Relaxed point defects in HfTiO4 (P2/c)

Each is one defect in a periodic cell, named by the atoms that it adds and removes. Nearby atoms may have rearranged, and its site needn't be the most stable one. Unless it was free, the lattice is the bulk crystal's, which may come from another functional.

Ti in place of one O atom (Hf16O63Ti17, charge +4), loosely relaxed in r2SCAN:
96
Lattice="9.5355 -5.5336 -0.1617 -9.5355 -5.5336 0.1617 0.3476 -5.5336 -10.0743" pbc="T T T"
O 4.078 -11.493 -9.999
O -0.723 -6.219 -9.795
O -0.662 -11.765 -9.651
O -5.442 -11.597 -9.665
O 3.857 -8.873 -9.687
O -0.88 -14.512 -9.583
O -1.003 -8.945 -9.6
O -5.683 -8.78 -9.422
Ti 5.118 -10.088 -8.974
Hf -2.443 -12.516 -8.885
Hf 2.772 -7.261 -8.855
Ti 0.314 -13.28 -8.832
Ti 0.29 -10.034 -8.821
Hf -2.169 -7.268 -8.763
Ti 0.296 -5.017 -8.822
Hf 3.041 -12.53 -8.715
Ti -4.513 -10.07 -8.66
O 6.285 -8.782 -8.199
O 1.498 -14.457 -8.034
O 1.59 -8.956 -8.047
O 6.063 -11.576 -7.941
O -3.251 -8.863 -7.927
O 1.338 -6.2 -7.827
O -3.425 -11.44 -7.592
O 3.731 -10.73 -7.537
O -0.97 -13.115 -7.322
O -0.838 -5.006 -7.255
O -5.679 -10.561 -7.207
O -0.703 -10.449 -7.228
O 3.783 -7.754 -7.127
O -1.061 -7.701 -7.067
O -5.723 -7.758 -6.884
Hf 7.341 -9.315 -6.514
Hf 2.644 -9.397 -6.357
Ti 4.938 -6.475 -6.283
Ti 0.192 -11.923 -6.181
Hf -6.945 -9.386 -6.153
Hf -2.165 -9.421 -6.245
Ti 0.147 -6.563 -6.21
Ti -4.479 -6.497 -6.149
O 1.443 -13.212 -5.589
O 6.255 -7.652 -5.647
O 5.963 -10.409 -5.509
O 1.441 -7.74 -5.52
O 1.276 -10.534 -5.357
O -3.268 -7.663 -5.419
O 1.21 -4.972 -5.353
O -3.593 -10.448 -5.24
O -0.999 -11.549 -4.772
O 3.836 -6.078 -4.784
O -0.889 -6.107 -4.676
O -1.1 -3.333 -4.652
O 3.637 -8.906 -4.605
O -5.643 -6.063 -4.643
O -5.922 -8.897 -4.454
O -1.101 -8.896 -4.535
Ti 4.899 -10.082 -3.867
Hf 7.274 -7.243 -3.899
Hf 2.512 -7.272 -3.832
Ti 0.127 -4.503 -3.845
Ti 0.124 -10.054 -3.723
Ti -4.64 -10.043 -3.689
Hf -7.032 -7.231 -3.719
Hf -2.237 -7.229 -3.676
O 6.135 -8.877 -3.123
O 1.364 -3.369 -3.024
O 1.125 -11.666 -2.894
O -3.364 -8.879 -2.933
O 1.363 -8.894 -2.911
O 5.963 -6.059 -2.919
O 1.209 -6.062 -2.821
O -3.593 -6.027 -2.724
O 3.837 -4.918 -2.297
O -0.948 -10.499 -2.2
O -0.99 -4.949 -2.197
O 3.531 -7.653 -2.077
O -1.162 -7.667 -1.971
O -5.996 -7.65 -1.976
O -5.711 -4.88 -2.046
O -1.198 -2.192 -2.047
Ti 4.847 -6.478 -1.431
Ti 0.079 -6.34 -1.394
Ti 0.101 -1.033 -1.352
Hf 2.437 -3.844 -1.311
Hf -2.331 -9.373 -1.243
Hf 2.46 -9.313 -1.213
Ti -4.785 -6.477 -1.237
Hf -2.416 -3.848 -1.219
O 6.007 -7.743 -0.587
O -3.539 -7.737 -0.5
O 1.322 -2.156 -0.488
O 5.935 -5.007 -0.354
O 1.102 -10.533 -0.3
O 1.039 -4.931 -0.315
O 1.25 -7.559 -0.219
O -3.536 -5.146 -0.028

Ti in place of one O atom (Hf16O63Ti17, charge +6), loosely relaxed in r2SCAN:
96
Lattice="9.5355 -5.5336 -0.1617 -9.5355 -5.5336 0.1617 0.3476 -5.5336 -10.0743" pbc="T T T"
O -0.836 -6.308 -9.877
O -5.573 -11.392 -9.822
O -0.664 -11.816 -9.667
O -1.007 -8.929 -9.583
O 3.891 -8.716 -9.623
O -0.796 -14.528 -9.545
O -5.573 -8.726 -9.39
Ti 5.067 -10.006 -8.951
Ti 0.355 -13.116 -8.925
Hf 2.737 -7.073 -8.859
Ti 0.049 -5.115 -8.908
Hf -2.432 -12.631 -8.805
Ti 0.283 -9.931 -8.814
Hf 3.275 -12.462 -8.7
Ti -4.468 -10.081 -8.668
Hf -2.224 -7.306 -8.642
O 5.636 -11.884 -8.163
O 6.318 -8.849 -8.142
O 1.552 -8.876 -8.036
O 1.433 -12.005 -7.859
O -3.178 -8.98 -7.867
O 1.232 -6.111 -7.816
O -3.545 -11.571 -7.654
O 3.755 -10.628 -7.496
O -1.158 -5.24 -7.404
O -0.859 -13.253 -7.31
O -5.759 -10.601 -7.306
O -0.691 -10.561 -7.277
O 3.73 -7.709 -7.148
O -1.018 -7.814 -7.03
O -5.809 -7.862 -6.807
Hf 7.383 -9.367 -6.447
Hf 2.639 -9.338 -6.347
Ti 4.916 -6.527 -6.296
Hf -2.053 -9.499 -6.177
Ti 0.159 -6.611 -6.196
Ti 0.295 -12.001 -6.117
Ti -4.532 -6.578 -6.093
Hf -6.71 -9.549 -5.868
O 6.246 -7.682 -5.651
O 5.971 -10.488 -5.573
O 1.493 -13.307 -5.484
O 1.091 -4.877 -5.483
O -3.246 -7.693 -5.424
O 1.455 -7.704 -5.443
O -3.584 -10.505 -5.26
O 1.29 -10.528 -5.341
O 3.656 -5.888 -4.935
O -0.963 -11.55 -4.802
O -0.907 -6.059 -4.712
O 3.702 -8.828 -4.634
O -5.665 -6.056 -4.641
O -1.088 -3.299 -4.627
O -1.045 -8.887 -4.494
O -5.757 -8.818 -4.327
Ti 4.912 -10.09 -3.89
Hf 7.298 -7.233 -3.923
Ti 0.175 -4.463 -3.873
Ti 0.197 -10.033 -3.671
Hf 2.59 -7.271 -3.741
Hf -2.203 -7.229 -3.692
Ti -4.526 -10.076 -3.642
Hf -6.979 -7.236 -3.62
O 6.155 -8.893 -3.153
O 1.431 -3.425 -2.978
O 1.153 -11.662 -2.858
O -3.298 -8.903 -2.909
O 1.179 -6.081 -2.88
O 5.928 -6.114 -2.931
O 1.442 -8.922 -2.839
O -3.586 -6.058 -2.754
O 3.804 -4.988 -2.397
O -0.942 -10.522 -2.2
O -1.027 -4.953 -2.228
O -5.692 -4.906 -2.138
O -1.186 -2.22 -2.07
O -1.138 -7.663 -1.96
O 3.565 -7.686 -1.992
O -5.95 -7.685 -1.896
Ti 0.031 -6.253 -1.474
Ti 4.845 -6.432 -1.392
Ti 0.109 -1.083 -1.368
Hf -2.283 -9.357 -1.221
Ti -4.73 -6.453 -1.246
Hf 2.527 -3.899 -1.207
Hf -2.458 -3.786 -1.217
Hf 2.533 -9.423 -1.111
O 6.017 -7.715 -0.558
O -3.497 -7.73 -0.452
O 1.325 -2.163 -0.461
O 5.902 -4.957 -0.35
O 0.957 -4.921 -0.321
O 1.049 -10.556 -0.198
O 1.382 -7.718 -0.068
O 3.547 -5.684 -0.065
O -3.542 -5.135 -0.05

Ti in place of one O atom (Hf16O63Ti17, charge +3, atomic moments summing to 0.9 μB), loosely relaxed in r2SCAN:
96
Lattice="9.5355 -5.5336 -0.1617 -9.5355 -5.5336 0.1617 0.3476 -5.5336 -10.0743" pbc="T T T"
O 4.073 -11.531 -9.977
O -0.721 -6.194 -9.796
O -0.679 -11.747 -9.665
O -5.463 -11.602 -9.676
O 3.841 -8.887 -9.679
O -0.985 -14.457 -9.588
O -1.003 -8.949 -9.601
O -5.661 -8.798 -9.433
Ti 5.094 -10.101 -8.968
Hf -2.425 -12.577 -8.921
Ti 0.304 -15.902 -8.816
Ti 0.323 -13.264 -8.817
Ti 0.29 -10.047 -8.82
Hf -2.125 -7.25 -8.782
Hf 2.737 -7.243 -8.834
Hf 3.047 -12.587 -8.683
Ti -4.481 -10.087 -8.666
O 6.27 -8.807 -8.188
O 1.597 -14.444 -8.02
O 1.593 -8.971 -8.042
O 6.069 -11.596 -7.944
O -3.228 -8.886 -7.936
O 1.326 -6.198 -7.829
O -3.43 -11.5 -7.633
O 3.735 -10.75 -7.517
O -0.962 -13.123 -7.304
O -5.657 -10.575 -7.212
O -0.695 -10.442 -7.215
O -0.828 -4.974 -7.23
O 3.781 -7.761 -7.122
O -1.057 -7.693 -7.07
O -5.68 -7.784 -6.859
Hf 7.348 -9.308 -6.507
Hf 2.646 -9.404 -6.351
Ti 0.177 -6.541 -6.261
Ti 4.951 -6.479 -6.296
Ti 0.189 -11.928 -6.18
Hf -2.147 -9.399 -6.235
Hf -6.92 -9.408 -6.144
Ti -4.464 -6.494 -6.15
O 1.449 -13.215 -5.596
O 6.259 -7.647 -5.634
O 5.967 -10.407 -5.507
O 1.445 -7.743 -5.53
O -3.249 -7.656 -5.416
O 1.285 -10.545 -5.344
O -3.596 -10.438 -5.264
O 1.23 -4.982 -5.34
O -1.004 -11.55 -4.772
O 3.835 -6.073 -4.796
O -0.881 -6.104 -4.686
O 3.64 -8.904 -4.603
O -5.646 -6.061 -4.643
O -1.096 -3.333 -4.64
O -1.091 -8.894 -4.527
O -5.919 -8.893 -4.435
Ti 4.898 -10.09 -3.866
Hf 7.285 -7.242 -3.884
Hf 2.504 -7.264 -3.848
Ti 0.125 -4.52 -3.848
Ti 0.128 -10.066 -3.713
Ti -4.638 -10.046 -3.69
Hf -7.052 -7.221 -3.72
Hf -2.218 -7.221 -3.674
O 6.138 -8.883 -3.123
O 1.357 -3.37 -3.03
O 1.112 -11.665 -2.882
O -3.363 -8.883 -2.948
O 1.362 -8.892 -2.92
O 5.95 -6.066 -2.926
O 1.205 -6.07 -2.818
O -3.599 -6.033 -2.733
O 3.832 -4.91 -2.287
O -0.971 -10.505 -2.213
O -0.998 -4.962 -2.207
O 3.528 -7.646 -2.089
O -5.718 -4.875 -2.056
O -1.162 -7.672 -1.969
O -6.015 -7.641 -1.977
O -1.201 -2.194 -2.033
Ti 4.836 -6.478 -1.423
Ti 0.08 -6.35 -1.38
Hf 2.423 -3.824 -1.317
Ti 0.068 -1.008 -1.295
Hf -2.343 -9.383 -1.242
Hf 2.454 -9.304 -1.217
Ti -4.803 -6.47 -1.237
Hf -2.411 -3.853 -1.22
O 6.013 -7.74 -0.592
O -3.578 -7.751 -0.523
O 1.318 -2.145 -0.479
O 5.904 -5.008 -0.359
O 1.086 -10.493 -0.328
O 1.028 -4.92 -0.329
O 1.252 -7.563 -0.226
O -3.549 -5.155 -0.054

Ti in place of one O atom (Hf16O63Ti17, charge +1, atomic moments summing to 0.9 μB), loosely relaxed in r2SCAN:
96
Lattice="9.5355 -5.5336 -0.1617 -9.5355 -5.5336 0.1617 0.3476 -5.5336 -10.0743" pbc="T T T"
O 4.063 -11.566 -9.979
O -0.734 -6.159 -9.786
O -0.711 -11.704 -9.688
O -5.474 -11.628 -9.679
O 3.835 -8.903 -9.677
O -0.991 -14.406 -9.58
O -1.008 -8.94 -9.608
O -5.644 -8.834 -9.449
Ti 5.071 -10.14 -8.973
Hf -2.395 -12.666 -8.921
Ti 0.304 -15.788 -8.814
Ti 0.311 -10.06 -8.822
Hf -2.109 -7.267 -8.799
Hf 2.726 -7.244 -8.818
Ti 0.331 -13.11 -8.685
Hf 3.031 -12.651 -8.692
Ti -4.461 -10.115 -8.681
O 6.233 -8.863 -8.178
O 1.62 -14.44 -8.014
O 6.062 -11.64 -7.96
O 1.604 -8.962 -8.036
O -3.215 -8.92 -7.935
O 1.322 -6.175 -7.839
O -3.448 -11.563 -7.673
O 3.739 -10.766 -7.509
O -1.075 -13.141 -7.245
O -5.653 -10.583 -7.215
O -0.688 -10.399 -7.207
O -0.827 -4.954 -7.218
O 3.78 -7.765 -7.115
O -1.057 -7.679 -7.071
O -5.661 -7.804 -6.848
Hf 7.358 -9.283 -6.496
Ti 0.237 -11.921 -6.268
Hf 2.644 -9.423 -6.346
Ti 0.19 -6.518 -6.287
Ti 4.957 -6.477 -6.307
Hf -2.127 -9.383 -6.216
Ti -4.461 -6.496 -6.158
Hf -6.912 -9.411 -6.136
O 1.476 -13.229 -5.598
O 6.247 -7.641 -5.611
O 5.963 -10.403 -5.514
O 1.445 -7.739 -5.548
O -3.238 -7.65 -5.409
O 1.32 -10.537 -5.292
O -3.6 -10.429 -5.287
O 1.238 -4.991 -5.335
O -0.997 -11.536 -4.757
O 3.829 -6.069 -4.802
O -0.881 -6.106 -4.698
O 3.643 -8.9 -4.608
O -5.64 -6.064 -4.643
O -1.103 -3.343 -4.61
O -1.083 -8.878 -4.516
O -5.912 -8.892 -4.419
Ti 4.9 -10.085 -3.865
Hf 2.483 -7.256 -3.856
Hf 7.32 -7.221 -3.89
Ti 0.122 -4.543 -3.825
Ti 0.126 -10.104 -3.74
Ti -4.63 -10.049 -3.69
Hf -7.068 -7.201 -3.732
Hf -2.206 -7.213 -3.665
O 6.141 -8.89 -3.118
O -3.352 -8.896 -2.951
O 1.354 -3.364 -3.034
O 1.112 -11.668 -2.856
O 1.36 -8.892 -2.945
O 5.939 -6.08 -2.944
O 1.204 -6.066 -2.824
O -3.608 -6.042 -2.743
O 3.836 -4.899 -2.282
O -0.982 -10.516 -2.209
O -1.006 -4.979 -2.228
O 3.526 -7.638 -2.108
O -5.731 -4.87 -2.064
O -1.169 -7.682 -1.966
O -6.027 -7.631 -1.982
O -1.197 -2.19 -2.022
Ti 4.833 -6.479 -1.424
Ti 0.099 -6.394 -1.333
Hf 2.421 -3.807 -1.324
Ti 0.053 -0.987 -1.262
Hf -2.322 -9.379 -1.225
Hf 2.429 -9.277 -1.231
Ti -4.81 -6.46 -1.232
Hf -2.391 -3.865 -1.229
O 6.014 -7.736 -0.603
O -3.59 -7.762 -0.54
O 1.312 -2.135 -0.468
O 5.892 -5.008 -0.374
O 1.077 -10.471 -0.335
O 1.267 -7.581 -0.256
O 1.045 -4.909 -0.335
O -3.578 -5.138 -0.091

Ti in place of one O atom (Hf16O63Ti17, charge +5, atomic moments summing to 0.6 μB), loosely relaxed in r2SCAN:
96
Lattice="9.5355 -5.5336 -0.1617 -9.5355 -5.5336 0.1617 0.3476 -5.5336 -10.0743" pbc="T T T"
O 4.084 -11.495 -10.004
O -0.714 -6.221 -9.797
O -5.421 -11.6 -9.668
O 3.852 -8.878 -9.691
O -0.865 -14.522 -9.596
O -0.627 -11.765 -9.606
O -1.008 -8.905 -9.616
O -5.663 -8.788 -9.442
Ti 5.106 -10.079 -8.963
Ti 0.294 -13.331 -8.862
Hf -2.452 -12.51 -8.885
Ti 0.255 -9.945 -8.862
Hf 2.784 -7.257 -8.86
Hf 3.075 -12.586 -8.755
Hf -2.185 -7.226 -8.762
Ti 0.316 -5.045 -8.816
Ti -4.493 -10.081 -8.657
O 6.293 -8.779 -8.2
O 1.506 -14.448 -8.033
O 1.579 -8.947 -8.041
O 6.04 -11.563 -7.928
O -3.242 -8.853 -7.943
O 1.35 -6.206 -7.813
O -3.407 -11.427 -7.585
O 3.687 -10.749 -7.537
O -0.947 -13.111 -7.333
O -0.838 -5.015 -7.266
O -5.673 -10.566 -7.216
O -0.656 -10.472 -7.238
O 3.789 -7.76 -7.13
O -1.06 -7.704 -7.081
O -5.716 -7.778 -6.891
Hf 7.336 -9.333 -6.51
Hf -2.159 -9.411 -6.259
Hf 2.648 -9.385 -6.344
Ti 4.942 -6.475 -6.286
Hf -6.943 -9.397 -6.152
Ti 0.143 -6.569 -6.202
Ti 0.128 -11.927 -6.105
Ti -4.495 -6.506 -6.142
O 6.257 -7.657 -5.656
O 1.436 -13.198 -5.603
O 5.955 -10.415 -5.507
O 1.438 -7.739 -5.509
O 1.26 -10.534 -5.361
O -3.267 -7.668 -5.429
O 1.208 -4.976 -5.347
O -3.584 -10.444 -5.245
O 3.843 -6.072 -4.791
O -1.002 -11.565 -4.737
O -0.892 -6.105 -4.673
O -1.104 -3.336 -4.658
O 3.636 -8.901 -4.595
O -5.655 -6.06 -4.643
O -5.928 -8.894 -4.458
O -1.103 -8.902 -4.542
Ti 4.887 -10.094 -3.873
Hf 7.246 -7.265 -3.887
Hf 2.515 -7.253 -3.829
Ti 0.124 -4.499 -3.847
Ti -4.643 -10.04 -3.701
Ti 0.135 -10.03 -3.707
Hf -7.04 -7.236 -3.714
Hf -2.242 -7.232 -3.68
O 6.121 -8.872 -3.124
O 1.355 -3.36 -3.026
O 1.132 -11.649 -2.892
O -3.37 -8.873 -2.939
O 1.365 -8.876 -2.905
O 5.976 -6.037 -2.91
O 1.213 -6.048 -2.802
O -3.587 -6.023 -2.723
O 3.836 -4.92 -2.303
O -0.934 -10.487 -2.19
O -0.992 -4.944 -2.182
O 3.536 -7.656 -2.078
O -5.707 -4.892 -2.052
O -5.996 -7.657 -1.976
O -1.164 -7.662 -1.966
O -1.203 -2.192 -2.049
Ti 4.845 -6.475 -1.439
Ti 0.065 -6.333 -1.394
Ti 0.102 -1.037 -1.359
Hf -2.35 -9.386 -1.261
Hf 2.429 -3.846 -1.322
Hf 2.466 -9.332 -1.227
Ti -4.777 -6.492 -1.242
Hf -2.44 -3.841 -1.236
O 6.006 -7.736 -0.586
O -3.53 -7.743 -0.498
O 1.321 -2.16 -0.485
O 1.116 -10.539 -0.288
O 5.94 -5.014 -0.329
O 1.031 -4.923 -0.283
O 1.256 -7.558 -0.213
O -3.514 -5.151 -0.026
